Relaxed structures from a DFT study of these cases:
- a regular Si-Si bond with added H near the interface of SiO2 on Si(001)
- a regular Si-Si bond near the interface of SiO2 on Si(001)

They can include metastable forms and reference structures, such as a clean host or a free molecule. Learned potentials proposed many of the starting structures, and made any amorphous part.

A periodic cell (H7O86Si166, net moment 1 μB), relaxed in r2SCAN:
259
Lattice="12.1738 0 0 0 12.1738 0 -0.3008 0.1299 29.8115" pbc="T T T"
O 5.668 6.005 0.1
Si 9.337 11.259 0.12
O 3.799 1.386 0.181
H 9.107 7.061 0.38
Si 2.61 9.002 0.446
O 10.359 10.036 0.395
Si 2.249 0.928 0.52
Si 11.912 7.705 0.504
Si 7.162 6.538 0.573
Si 7.084 10.571 0.611
Si 5.271 1.915 0.69
Si 11.884 3.893 0.717
Si 4.229 5.482 0.715
Si 9.536 3.242 0.884
O 9.91 0.222 1.108
Si 2.336 11.008 1.698
Si 10.909 9.383 1.82
Si 6.094 0.079 1.923
Si 1.085 2.419 1.94
Si 8.327 4.959 1.929
Si 12.069 5.887 1.919
Si 3.472 7.34 1.904
Si 7.154 8.547 1.855
Si 4.749 3.69 2.098
Si 9.65 1.376 2.248
Si 0.48 10.407 3.121
Si 5.322 7.988 3.248
Si 9.021 9.049 3.247
Si 4.164 11.573 3.165
Si 2.865 3.104 3.344
Si 10.18 5.562 3.297
Si 1.689 6.65 3.281
Si 7.779 0.68 3.438
Si 6.605 4.277 3.377
Si 11.565 1.783 3.461
Si 1.071 8.56 4.546
Si 3.515 1.206 4.593
Si 5.975 6.16 4.641
Si 4.731 9.793 4.624
Si 8.426 10.924 4.624
Si 10.842 3.703 4.653
Si 2.324 4.913 4.72
Si 9.615 7.328 4.718
Si 12.1 12.09 4.706
Si 7.172 2.483 4.774
Si 1.743 0.586 6.026
Si 5.309 1.836 6.026
Si 0.478 4.307 6.037
Si 4.171 5.522 6.03
Si 7.781 6.726 6.049
Si 11.471 7.966 6.007
Si 2.898 9.15 5.963
Si 6.582 10.355 5.994
Si 10.23 11.539 6.023
Si 9.039 3.078 6.054
Si 9.642 1.224 7.371
Si 1.104 2.449 7.357
Si 4.747 3.676 7.383
Si 8.407 4.898 7.407
Si 12.066 6.136 7.385
Si 3.537 7.348 7.371
Si 7.181 8.55 7.402
Si 10.84 9.749 7.413
Si 2.33 10.95 7.387
Si 5.97 12.185 7.368
Si 7.802 0.635 8.724
Si 11.46 1.849 8.734
Si 2.922 3.072 8.732
Si 10.243 5.518 8.749
Si 1.723 6.721 8.742
Si 4.152 11.565 8.741
Si 6.575 4.271 8.755
Si 5.362 7.934 8.761
Si 9.011 9.139 8.774
Si 0.498 10.379 8.755
Si -0.103 0.046 10.111
Si 3.536 1.241 10.085
Si 7.21 2.454 10.109
Si 10.87 3.686 10.104
Si 2.343 4.893 10.109
Si 5.962 6.09 10.132
Si 9.611 7.301 10.139
Si 1.096 8.54 10.096
Si 4.763 9.761 10.116
Si 8.41 10.996 10.1
Si 5.367 1.841 11.443
Si 2.924 9.134 11.443
Si 1.72 0.656 11.478
Si 9.037 3.099 11.468
Si 0.541 4.271 11.474
Si 4.144 5.489 11.519
Si 7.789 6.675 11.512
Si 11.454 7.918 11.465
Si 6.586 10.394 11.466
Si 10.235 11.62 11.458
Si 9.659 1.294 12.825
Si -0.057 6.094 12.819
Si 7.166 8.546 12.795
Si 10.813 9.763 12.776
Si 2.31 10.959 12.77
Si 5.971 12.222 12.833
Si 1.163 2.479 12.896
Si 4.788 3.633 12.852
Si 8.423 4.861 12.925
Si 3.509 7.344 12.855
Si 8.971 9.192 14.127
Si 0.482 10.323 14.101
Si 4.116 11.549 14.139
Si 7.808 0.749 14.166
Si 11.475 1.897 14.222
Si 10.333 5.504 14.199
Si 5.349 7.976 14.173
Si 3.032 3.005 14.291
Si 6.557 4.224 14.29
Si 1.718 6.693 14.258
Si 9.706 7.399 15.449
Si 8.35 11.065 15.438
Si -0.114 12.151 15.436
Si 5.957 6.165 15.504
Si 3.572 1.097 15.64
Si 2.496 4.888 15.607
Si 1.039 8.544 15.572
Si 4.749 9.779 15.561
Si 10.904 3.705 15.655
Si 7.139 2.394 15.764
Si 7.926 6.597 16.665
Si 10.258 11.437 16.73
Si 1.762 0.099 16.831
Si 2.815 9.344 16.849
Si 6.42 10.931 16.776
Si 8.873 3.56 16.921
Si 0.674 4.319 16.929
Si 11.239 8.465 16.9
Si 5.525 1.05 17.007
Si 4.292 5.569 17.039
O 8.271 5.071 17.153
O 10.708 9.956 17.269
O 2.306 10.815 17.351
O 0.391 5.784 17.584
H 4.787 4.341 17.732
H 10.009 0.151 17.898
O 7.83 7.636 17.921
O 1.263 0.772 18.23
O 1.044 3.359 18.203
O 3.056 8.411 18.194
O 6.863 10.171 18.177
O 11.362 7.854 18.412
O 9.212 3.128 18.469
Si 4.138 7.292 18.691
Si 11.723 6.348 18.84
Si 7.014 8.692 18.822
O 10.373 5.487 18.99
O 5.526 8.083 18.988
Si 1.595 2.107 19.061
Si 4.619 1.359 19.218
O 3.207 2.202 19.245
Si 9.681 4.176 19.625
O 4.347 12.039 19.837
O 5.636 2.162 20.199
O 0.454 6.305 20.159
O 3.739 6.71 20.184
O 7.827 8.856 20.204
O 0.815 2.009 20.478
O 10.794 3.45 20.509
O 8.445 4.682 20.507
H 2.165 11.023 20.647
O 6.112 5.759 20.844
O 8.026 1.503 21.06
H 2.445 7.968 21.101
O 8.747 11.18 21.143
Si 3.491 11.431 21.102
O 10.619 0.91 21.153
Si 11.565 2.235 21.208
Si 4.744 6.384 21.442
Si 6.576 2.049 21.511
Si 8.151 9.727 21.526
Si 7.297 4.949 21.586
Si 0.587 6.915 21.647
Si 9.134 0.482 21.654
O 1.727 8.053 21.737
O 4.251 10.166 21.768
O 6.746 3.53 22.143
O 11.353 7.58 22.058
O 3.368 0.424 22.223
O 5.088 7.747 22.224
O 4.087 5.28 22.42
O 6.774 9.848 22.354
O 9.246 9.021 22.455
O 5.903 1.076 22.63
O 0.887 5.649 22.613
Si 5.286 9.296 22.638
O 11.8 2.696 22.741
O 7.774 5.84 22.856
Si 4.389 1.161 23.232
O 3.992 2.72 23.239
Si 10.43 8.238 23.191
O 9.041 0.606 23.268
O 9.979 4.6 23.264
Si 3.955 4.26 23.672
Si 11.04 3.551 23.887
Si 8.979 5.688 23.929
O 9.763 7.084 24.121
Si 1.152 5.331 24.168
O 11.323 9.196 24.15
O 5.066 9.429 24.245
O 11.332 0.253 24.411
O 2.516 4.507 24.355
Si 9.889 0.962 24.589
O 4.305 0.45 24.692
O -0.043 4.388 24.742
O 10.162 2.543 24.796
O 5.092 4.527 24.804
O 1.751 12.007 24.927
O 1.256 6.73 24.959
O 4.843 7.059 25.223
O 8.459 5.199 25.373
Si 5.508 8.506 25.505
Si 0.264 12.172 25.549
O 7.136 8.465 25.665
Si 11.236 9.406 25.762
Si 3.129 12.275 25.753
O 9.115 0.436 25.885
Si 4.994 5.64 25.982
O 9.649 9.445 26.058
O -0.194 10.771 26.248
Si 1.186 7.398 26.429
O 0.336 1.321 26.517
O -0.235 8.164 26.526
O 2.35 8.511 26.579
Si 8.161 9.268 26.64
O 2.932 1.387 26.728
O 3.346 11.004 26.72
Si 7.815 5.141 26.849
O 7.519 10.742 26.839
O 3.744 5.266 26.924
O 6.343 5.806 26.855
O 4.911 9.013 26.923
Si 8.292 12.126 27.168
O 7.512 3.617 27.263
Si 3.411 9.498 27.295
Si 1.564 1.919 27.427
O 1.729 3.538 27.544
O 1.357 6.188 27.506
O 7.234 1.067 27.65
Si 2.423 4.992 27.816
O 8.825 5.897 27.891
O 8.35 8.489 28.054
Si 7.28 2.501 28.399
O 9.304 11.838 28.394
Si 9.149 7.255 28.741
O 1.258 1.214 28.858
O 10.745 7.508 28.939
O 3.178 9.442 28.897
H -0.191 4.225 29.113
O 5.888 2.598 29.241
H 6.013 10.53 29.162
O 8.562 2.655 29.365
O 2.889 5.098 29.364
O 0.855 8.501 29.788

A periodic cell (H7O86Si166, charge +1), relaxed in r2SCAN:
259
Lattice="12.1738 0 0 0 12.1738 0 -0.3008 0.1299 29.8115" pbc="T T T"
O 5.966 6.009 0.066
Si 9.387 11.283 0.101
O 3.817 1.405 0.198
Si 2.461 8.966 0.378
Si 2.267 0.933 0.524
Si 7.522 6.294 0.491
O 10.374 10.059 0.456
Si 4.45 5.526 0.636
Si 11.736 7.669 0.613
Si 7.119 10.687 0.624
Si 5.284 1.959 0.683
Si 11.922 3.91 0.719
Si 9.585 3.26 0.891
O 9.944 0.286 1.045
H 7.556 7.828 0.984
Si 2.33 10.992 1.667
Si 3.519 7.348 1.79
Si 6.104 0.149 1.948
Si 1.122 2.435 1.944
Si 10.918 9.436 1.897
Si 12.119 5.87 1.97
Si 4.808 3.742 2.085
Si 8.423 4.899 2.098
Si 7.17 8.876 2.125
Si 9.693 1.39 2.236
Si 0.522 10.429 3.148
Si 4.171 11.573 3.147
Si 2.911 3.141 3.325
Si 1.778 6.647 3.255
Si 5.301 7.99 3.25
Si 7.821 0.712 3.443
Si 6.62 4.274 3.441
Si 10.274 5.577 3.391
Si 9.11 9.143 3.393
Si 11.601 1.8 3.463
Si 1.131 8.56 4.533
Si 3.546 1.225 4.574
Si 4.758 9.818 4.632
Si 10.883 3.693 4.704
Si 2.369 4.926 4.726
Si 6.004 6.182 4.662
Si 8.454 11.004 4.709
Si -0.038 12.116 4.724
Si 7.211 2.485 4.816
Si 9.663 7.347 4.783
Si 1.784 0.613 6.028
Si 5.332 1.835 6.035
Si 4.202 5.536 6.049
Si 11.54 7.98 6.028
Si 2.933 9.162 5.975
Si 6.6 10.376 6.024
Si 9.074 3.087 6.094
Si 0.528 4.32 6.057
Si 7.809 6.745 6.078
Si 10.283 11.58 6.071
Si 9.679 1.246 7.417
Si 1.146 2.463 7.375
Si 4.782 3.683 7.391
Si 8.435 4.912 7.43
Si -0.065 6.145 7.404
Si 3.57 7.363 7.386
Si 7.21 8.569 7.423
Si 10.888 9.764 7.428
Si 2.365 10.971 7.388
Si 5.987 12.2 7.394
Si 7.828 0.644 8.743
Si 2.96 3.085 8.747
Si 11.504 1.869 8.76
Si 6.603 4.278 8.769
Si 10.277 5.532 8.761
Si 1.76 6.734 8.76
Si 5.391 7.945 8.777
Si 9.05 9.152 8.782
Si 0.539 10.399 8.767
Si 4.175 11.575 8.76
Si -0.069 0.059 10.127
Si 3.565 1.251 10.1
Si 7.236 2.464 10.124
Si 10.902 3.703 10.12
Si 2.377 4.905 10.121
Si 5.989 6.1 10.142
Si 9.641 7.312 10.147
Si 1.129 8.555 10.105
Si 4.788 9.769 10.129
Si 8.44 11.003 10.11
Si 1.752 0.664 11.491
Si 5.394 1.849 11.455
Si 9.065 3.108 11.475
Si 0.573 4.284 11.484
Si 4.173 5.5 11.531
Si 7.817 6.684 11.518
Si 11.483 7.932 11.468
Si 2.953 9.14 11.456
Si 6.615 10.399 11.472
Si 10.264 11.63 11.465
Si 9.683 1.302 12.829
Si -0.029 6.108 12.82
Si 7.19 8.552 12.8
Si 10.834 9.77 12.778
Si 2.336 10.964 12.78
Si 5.998 12.225 12.836
Si 1.192 2.487 12.899
Si 4.811 3.641 12.858
Si 8.447 4.869 12.928
Si 3.535 7.35 12.868
Si 8.992 9.199 14.132
Si 0.502 10.326 14.099
Si 4.145 11.553 14.143
Si 7.832 0.748 14.168
Si 11.501 1.905 14.217
Si 10.359 5.517 14.193
Si 5.377 7.979 14.181
Si 3.055 3.013 14.295
Si 6.581 4.226 14.289
Si 1.739 6.699 14.264
Si 9.721 7.403 15.449
Si 8.372 11.068 15.447
Si -0.099 12.156 15.425
Si 5.979 6.162 15.505
Si 3.595 1.103 15.637
Si 10.932 3.717 15.638
Si 2.51 4.891 15.611
Si 1.051 8.548 15.571
Si 4.777 9.783 15.565
Si 7.155 2.391 15.755
Si 7.947 6.584 16.667
Si 10.283 11.443 16.734
Si 1.776 0.107 16.812
Si 2.83 9.356 16.832
Si 6.446 10.926 16.793
Si 8.902 3.548 16.886
Si 0.687 4.327 16.936
Si 11.25 8.465 16.902
Si 5.544 1.048 17.007
Si 4.306 5.572 17.031
O 8.303 5.057 17.143
O 10.735 9.962 17.268
O 2.325 10.827 17.332
O 0.412 5.791 17.599
H 4.796 4.346 17.732
H 10.038 0.159 17.9
O 7.845 7.614 17.928
O 1.255 0.771 18.204
O 1.038 3.359 18.206
O 3.061 8.425 18.175
O 6.895 10.155 18.185
O 9.268 3.084 18.415
O 11.344 7.844 18.41
Si 4.136 7.301 18.666
Si 11.722 6.345 18.847
Si 7.026 8.67 18.828
O 10.392 5.455 18.993
O 5.529 8.078 18.972
Si 1.582 2.096 19.052
Si 4.608 1.348 19.204
O 3.195 2.188 19.239
Si 9.682 4.134 19.589
O 4.337 12.019 19.799
O 3.703 6.719 20.144
O 5.616 2.145 20.195
O 0.437 6.333 20.177
O 7.824 8.801 20.223
O 8.383 4.62 20.388
O 0.788 1.975 20.457
O 10.754 3.407 20.518
H 2.142 10.996 20.573
O 6.05 5.709 20.776
Si 3.469 11.385 21.041
O 10.589 0.858 21.134
O 7.998 1.464 21.058
H 2.406 7.981 21.116
O 8.716 11.134 21.124
Si 11.537 2.182 21.189
Si 4.698 6.352 21.392
Si 6.555 2.031 21.506
Si 7.265 4.92 21.488
Si 8.123 9.689 21.541
Si 9.104 0.434 21.636
Si 0.551 6.924 21.671
O 4.216 10.096 21.676
O 1.728 8.02 21.799
O 6.74 3.52 22.117
O 11.328 7.621 22.072
O 3.348 0.351 22.191
O 5.073 7.694 22.202
O 4.003 5.244 22.338
O 6.729 9.818 22.34
O 9.202 9.022 22.522
O 5.865 1.078 22.632
O 0.793 5.643 22.634
Si 5.239 9.254 22.587
O 11.783 2.617 22.729
O 7.802 5.854 22.7
Si 4.336 1.134 23.193
O 3.892 2.683 23.168
O 9.991 4.56 23.163
Si 10.392 8.217 23.228
O 9.007 0.535 23.253
Si 3.877 4.226 23.588
Si 11.002 3.494 23.841
Si 8.962 5.632 23.802
O 9.732 7.016 24.11
Si 1.075 5.287 24.174
O 11.276 9.133 24.239
O 4.973 9.417 24.19
O 2.465 4.5 24.317
O 11.262 0.216 24.471
Si 9.821 0.932 24.579
O 4.239 0.446 24.666
O 10.083 2.518 24.744
O -0.093 4.305 24.735
O 5.049 4.494 24.686
O 1.679 11.994 24.946
O 1.122 6.656 25.019
O 4.818 7.036 25.146
O 8.35 5.041 25.171
Si 5.432 8.5 25.445
O 7.061 8.495 25.603
Si 0.205 12.149 25.598
Si 3.074 12.273 25.734
Si 11.18 9.367 25.845
O 9.012 0.447 25.876
Si 4.961 5.601 25.863
O 9.589 9.413 26.136
O -0.244 10.742 26.306
Si 1.117 7.367 26.464
O 2.262 8.512 26.483
O 0.298 1.31 26.558
Si 8.068 9.246 26.628
O 2.899 1.387 26.714
Si 7.772 5.023 26.661
O 6.312 5.711 26.745
O 11.865 8.126 26.651
O 3.301 11.002 26.704
O 3.707 5.24 26.798
O 4.819 8.973 26.875
O 7.459 10.728 26.876
O 7.493 3.518 27.163
Si 3.318 9.479 27.228
Si 8.27 12.093 27.183
Si 1.547 1.921 27.434
O 1.739 3.542 27.594
O 8.823 5.834 27.615
O 1.393 6.202 27.581
O 7.247 1.012 27.785
Si 2.472 4.992 27.798
O 8.151 8.41 28.023
Si 7.283 2.505 28.394
O 9.345 11.774 28.356
Si 8.798 7.074 28.673
O 3.014 9.391 28.822
O 1.267 1.216 28.873
H -0.164 4.281 29.119
O 5.891 2.646 29.233
O 3.126 5.121 29.285
O 10.274 7.378 29.3
H 5.997 10.45 29.252
O 8.552 2.784 29.356
O 0.665 8.463 29.798

A periodic cell (H7O86Si166, charge +1), relaxed in r2SCAN:
259
Lattice="12.1738 0 0 0 12.1738 0 -0.3008 0.1299 29.8115" pbc="T T T"
O 1.104 8.344 0.037
O 5.825 6.037 0.111
Si 9.373 11.271 0.13
O 3.857 1.433 0.16
O 10.409 10.049 0.377
Si 2.315 0.956 0.533
Si 2.568 8.996 0.48
Si 7.317 6.58 0.616
Si 7.123 10.587 0.63
Si 5.326 1.977 0.68
Si 4.365 5.531 0.702
Si 11.895 7.672 0.658
Si 11.946 3.904 0.757
Si 9.611 3.248 0.942
O 9.956 0.222 1.124
Si 2.373 11.028 1.703
Si 10.92 9.428 1.841
Si 6.14 0.121 1.911
Si 3.531 7.354 1.898
Si 7.205 8.575 1.887
Si 1.153 2.431 1.966
Si 8.413 4.972 1.971
Si 12.136 5.858 2.019
Si 4.81 3.731 2.105
Si 9.712 1.368 2.279
Si 0.521 10.422 3.131
Si 4.214 11.592 3.162
Si 1.773 6.653 3.313
Si 5.364 8.007 3.263
Si 9.059 9.077 3.278
Si 7.821 0.695 3.446
Si 2.93 3.129 3.357
Si 6.663 4.299 3.396
Si 10.236 5.563 3.365
Si 11.627 1.784 3.481
Si 3.566 1.22 4.597
Si 1.124 8.571 4.552
Si 4.779 9.814 4.631
Si 8.459 10.945 4.646
Si 10.887 3.691 4.688
Si 6.019 6.177 4.655
Si 9.663 7.351 4.745
Si -0.025 12.094 4.729
Si 7.219 2.496 4.786
Si 2.382 4.917 4.752
Si 1.796 0.594 6.035
Si 5.356 1.844 6.035
Si 11.526 7.977 6.021
Si 2.947 9.165 5.969
Si 6.621 10.365 6.012
Si 10.272 11.546 6.038
Si 9.08 3.075 6.078
Si 0.526 4.311 6.056
Si 4.225 5.529 6.053
Si 7.824 6.739 6.064
Si 9.681 1.222 7.391
Si 1.148 2.45 7.37
Si 4.793 3.678 7.397
Si 8.447 4.903 7.417
Si -0.065 6.141 7.396
Si 3.579 7.359 7.378
Si 7.219 8.558 7.415
Si 10.884 9.755 7.423
Si 2.377 10.958 7.396
Si 6.011 12.194 7.38
Si 7.841 0.634 8.738
Si 11.502 1.848 8.745
Si 2.964 3.074 8.742
Si 1.765 6.727 8.749
Si 6.618 4.273 8.766
Si 10.282 5.519 8.756
Si 5.4 7.938 8.77
Si 9.053 9.141 8.78
Si 0.542 10.385 8.761
Si 4.196 11.568 8.752
Si -0.066 0.044 10.12
Si 3.575 1.24 10.092
Si 7.247 2.454 10.117
Si 10.906 3.685 10.109
Si 2.379 4.896 10.113
Si 5.996 6.093 10.136
Si 9.645 7.3 10.142
Si 1.133 8.543 10.1
Si 4.8 9.761 10.124
Si 8.445 10.991 10.107
Si 5.405 1.837 11.449
Si 2.96 9.13 11.448
Si 1.759 0.65 11.48
Si 9.072 3.096 11.473
Si 0.575 4.27 11.475
Si 4.178 5.489 11.521
Si 7.822 6.676 11.514
Si 11.488 7.919 11.463
Si 6.623 10.386 11.472
Si 10.269 11.613 11.461
Si 9.687 1.284 12.823
Si 4.816 3.63 12.848
Si -0.027 6.095 12.814
Si 7.198 8.54 12.804
Si 10.837 9.755 12.778
Si 2.341 10.952 12.774
Si 6.004 12.212 12.834
Si 1.198 2.472 12.888
Si 8.45 4.861 12.922
Si 3.542 7.339 12.861
Si 8.999 9.186 14.14
Si 0.508 10.31 14.094
Si 4.15 11.537 14.139
Si 7.838 0.731 14.167
Si 11.507 1.883 14.203
Si 10.358 5.512 14.188
Si 5.382 7.966 14.18
Si 3.062 2.996 14.284
Si 6.583 4.218 14.284
Si 1.745 6.685 14.255
Si -0.093 12.137 15.422
Si 5.98 6.149 15.51
Si 9.725 7.391 15.465
Si 8.377 11.055 15.457
Si 3.6 1.088 15.631
Si 10.929 3.698 15.61
Si 2.515 4.873 15.599
Si 1.057 8.532 15.566
Si 4.778 9.768 15.566
Si 7.157 2.38 15.744
Si 7.946 6.568 16.678
Si 10.293 11.426 16.738
Si 1.785 0.084 16.804
Si 2.832 9.334 16.836
Si 6.444 10.912 16.796
Si 8.907 3.532 16.866
Si 0.68 4.305 16.9
Si 11.265 8.452 16.91
Si 5.548 1.044 17.004
Si 4.304 5.551 17.034
O 8.311 5.04 17.149
O 10.746 9.947 17.285
O 2.331 10.807 17.338
O 0.399 5.771 17.56
H 4.796 4.327 17.737
H 10.054 0.143 17.905
O 7.828 7.583 17.955
O 1.269 0.753 18.198
O 1.012 3.346 18.186
O 3.05 8.4 18.185
O 6.879 10.131 18.192
O 9.29 3.064 18.395
O 11.383 7.832 18.424
Si 4.119 7.272 18.68
Si 11.739 6.318 18.825
Si 7.004 8.649 18.835
Si 1.572 2.09 19.028
O 10.396 5.453 18.995
O 5.509 8.058 19
Si 4.605 1.383 19.193
O 3.182 2.207 19.231
Si 9.674 4.127 19.561
O 4.345 12.059 19.811
O 0.48 6.255 20.146
O 5.593 2.193 20.2
O 3.677 6.695 20.168
O 7.795 8.797 20.24
O 8.353 4.609 20.334
O 0.764 1.962 20.429
O 10.724 3.407 20.526
H 2.154 11.018 20.59
O 6.033 5.731 20.771
O 10.559 0.862 21.143
O 7.959 1.475 21.078
H 2.377 8.037 21.065
O 8.675 11.148 21.13
Si 3.472 11.441 21.051
Si 11.522 2.178 21.166
Si 7.261 4.94 21.446
Si 4.686 6.36 21.413
Si 6.525 2.074 21.513
Si 8.116 9.69 21.543
Si 9.071 0.446 21.641
Si 0.562 6.91 21.61
O 1.678 8.068 21.728
O 4.247 10.175 21.706
O 11.292 7.544 21.966
O 6.74 3.56 22.121
O 3.316 0.427 22.181
O 5.04 7.727 22.19
O 4.06 5.26 22.426
O 6.753 9.789 22.403
O 9.25 9.045 22.49
O 7.84 5.889 22.63
Si 5.234 9.277 22.595
O 5.813 1.163 22.66
O 11.805 2.617 22.704
O 0.84 5.705 22.66
O 10.021 4.574 23.128
Si 10.412 8.17 23.14
Si 4.286 1.187 23.221
O 8.984 0.538 23.262
O 3.798 2.726 23.307
Si 3.879 4.281 23.703
Si 8.967 5.629 23.749
Si 11.022 3.499 23.804
O 9.739 7.018 24.081
O 11.412 9.011 24.145
Si 1.047 5.357 24.207
O 4.928 9.423 24.194
O 2.491 4.702 24.434
O 11.247 0.205 24.462
Si 9.815 0.952 24.57
O 4.211 0.411 24.656
O 10.1 2.534 24.711
O -0.077 4.303 24.712
O 5.043 4.459 24.832
O 1.648 11.986 24.916
O 8.317 5.037 25.098
O 0.88 6.728 25.081
O 4.874 6.997 25.103
Si 5.345 8.498 25.45
Si 11.04 9.461 25.638
O 9.45 9.705 25.573
Si 0.19 12.149 25.587
O 6.96 8.578 25.723
Si 3.04 12.257 25.719
O 9.056 0.497 25.898
Si 5.021 5.63 25.955
O 11.901 10.682 26.243
Si 8.108 9.432 26.457
O 0.292 1.277 26.576
Si 7.923 5.194 26.648
Si 0.892 7.338 26.558
O 2.886 1.378 26.686
O 11.346 8.021 26.693
O 1.844 8.625 26.669
O 3.19 10.975 26.692
O 6.424 5.816 26.762
O 4.554 8.852 26.814
O 3.74 5.383 26.92
O 7.463 10.841 26.881
Si 8.265 12.223 27.207
O 9.189 6.088 27.268
Si 3.136 9.474 27.269
Si 1.555 1.921 27.439
O 7.729 3.774 27.369
O 1.77 3.55 27.545
O 1.267 6.16 27.593
O 7.249 1.204 27.665
O 8.82 8.617 27.689
Si 2.455 5.009 27.839
Si 9.921 7.443 27.761
Si 7.357 2.621 28.444
O 9.298 11.88 28.398
O 1.293 1.237 28.88
O 3.044 9.416 28.871
O 10.679 7.338 29.145
O 5.944 2.733 29.25
H -0.138 4.269 29.154
H 7.761 6.903 29.17
H 6.055 10.515 29.181
O 8.623 2.654 29.432
O 2.995 5.152 29.353
